Relaxed surfaces of ScMgAl2 (P4/mmm)

Miller indices refer to the conventional cell with roughly a = 4.2 Å, c = 4.2 Å. A slab's termination, or an adsorbate's site, needn't be the most stable one. Unless it was free, the lattice is the bulk crystal's, which may come from another functional.

A (111) slab (12 Al, 6 Mg and 6 Sc atoms), relaxed in r2SCAN:
24
Lattice="5.9374 0 0 2.9317 5.1632 0 0 0 27.0441" pbc="T T F"
Mg 4.442 2.586 7.237
Sc 0.027 0.016 7.516
Al 3.039 0.071 7.475
Al 1.562 2.608 7.475
Al 4.421 0.889 9.841
Al 2.956 3.405 9.841
Mg 1.481 0.862 9.924
Sc 5.892 3.43 9.866
Sc 3.015 1.755 12.323
Al 5.98 1.768 12.332
Al 4.49 4.327 12.332
Mg 7.459 4.342 12.269
Sc 0.065 0.038 14.722
Al 3.037 0.025 14.712
Al 1.521 2.629 14.712
Mg 4.49 2.614 14.775
Mg 1.599 0.931 17.12
Al 4.596 0.903 17.203
Sc 6.057 3.526 17.178
Al 3.055 3.551 17.203
Sc 3.053 1.777 19.528
Al 5.978 1.722 19.569
Al 4.449 4.348 19.569
Mg 7.507 4.37 19.807

A (100) slab (8 Al, 4 Mg and 4 Sc atoms), relaxed in r2SCAN with the first 8 atoms held:
16
Lattice="4.1721 0 0 0 4.2245 0 0 0 29.6857" pbc="T T F"
Sc 0 0 11.674
Al 2.086 2.112 11.674
Al 2.086 0 13.787
Mg 0 2.112 13.787
Sc 0 0 15.899
Al 2.086 2.112 15.899
Al 2.086 0 18.011
Mg 0 2.112 18.011
Sc 0 0 7.353
Al 2.086 2.112 7.525
Al 2.086 0 9.481
Mg 0 2.112 9.531
Sc 0 0 20.108
Al 2.086 2.112 20.208
Al 2.086 0 22.071
Mg 0 2.112 22.378

A (211) slab (28 Al, 14 Mg and 14 Sc atoms), relaxed in r2SCAN:
56
Lattice="5.9374 0 0 0.1481 14.5731 0 0 0 26.9472" pbc="T T F"
Mg 1.443 0.233 7.435
Al 4.673 14.311 7.579
Al 3.075 4.745 8.44
Sc 0.09 5.014 8.368
Sc 0.284 12.137 8.354
Al 3.281 12.084 8.39
Mg 4.526 2.342 8.822
Mg 4.636 9.62 8.969
Al 1.554 2.537 9.194
Al 1.733 9.696 9.175
Sc 3.079 7.204 9.986
Al 0.156 14.543 10.039
Sc 3.12 14.567 10.031
Al 0.146 7.285 10.088
Mg 1.545 4.846 10.93
Al 4.517 4.805 10.871
Mg 1.685 12.117 10.916
Al 4.632 12.105 10.876
Al 3.005 2.413 11.672
Sc 5.953 2.385 11.738
Sc 0.144 9.713 11.745
Al 3.13 9.676 11.686
Al 1.611 7.261 12.586
Mg 4.574 7.258 12.624
Al 1.663 14.538 12.607
Mg 4.624 14.535 12.621
Al 0.111 4.807 13.474
Sc 3.08 4.807 13.474
Al 0.185 12.093 13.474
Sc 3.154 12.093 13.474
Mg 1.586 2.356 14.323
Al 4.644 9.649 14.341
Mg 1.684 9.651 14.326
Al 4.548 2.353 14.362
Sc 0.207 7.228 15.21
Sc 0.226 14.474 15.202
Al 3.154 7.2 15.275
Al 3.178 14.511 15.261
Mg 4.615 4.768 16.017
Mg 4.623 12.069 16.031
Al 1.642 4.809 16.076
Al 1.676 12.082 16.071
Al 0.076 2.329 16.86
Al 0.214 9.644 16.908
Sc 3.187 9.62 16.916
Sc 3.081 2.41 16.961
Al 4.606 7.077 17.753
Al 4.575 14.49 17.773
Mg 1.671 14.567 17.978
Mg 1.634 7.272 18.126
Al 3.085 4.868 18.507
Sc 0.132 4.6 18.58
Sc 6.024 12.049 18.593
Al 3.026 12.102 18.557
Al 1.634 9.876 19.368
Mg 4.717 9.38 19.512

A (101) slab (20 Al, 10 Mg and 10 Sc atoms), relaxed in r2SCAN:
40
Lattice="5.9374 0 0 0 8.449 0 0 0 29.7424" pbc="T T F"
Mg 1.568 6.337 7.391
Al 4.538 6.337 7.714
Al 2.996 4.358 8.915
Al 2.996 8.315 8.915
Sc 0.074 0.014 8.976
Sc 0.074 4.21 8.976
Al 1.461 2.112 10.349
Mg 4.394 2.112 10.327
Al 1.524 6.337 10.391
Mg 4.506 6.337 10.519
Sc 2.925 0.012 11.91
Al 5.896 0.034 11.918
Sc 2.925 4.212 11.91
Al 5.896 4.191 11.918
Mg 1.431 2.112 13.382
Al 4.41 2.112 13.358
Mg 1.408 6.337 13.375
Al 4.39 6.337 13.405
Al 2.895 0 14.871
Sc 5.863 0 14.871
Al 2.895 4.224 14.871
Sc 5.863 4.224 14.871
Al 1.399 2.112 16.337
Mg 4.381 2.112 16.367
Al 1.379 6.337 16.384
Mg 4.358 6.337 16.361
Sc 2.865 4.237 17.833
Al 5.831 4.258 17.824
Sc 2.865 8.437 17.833
Al 5.831 8.415 17.824
Mg 1.284 2.112 19.223
Al 4.265 2.112 19.352
Mg 1.396 6.337 19.416
Al 4.329 6.337 19.393
Al 2.793 0.134 20.827
Al 2.793 4.091 20.827
Sc 5.715 4.239 20.767
Sc 5.715 8.435 20.767
Al 1.251 2.112 22.029
Mg 4.221 2.112 22.351
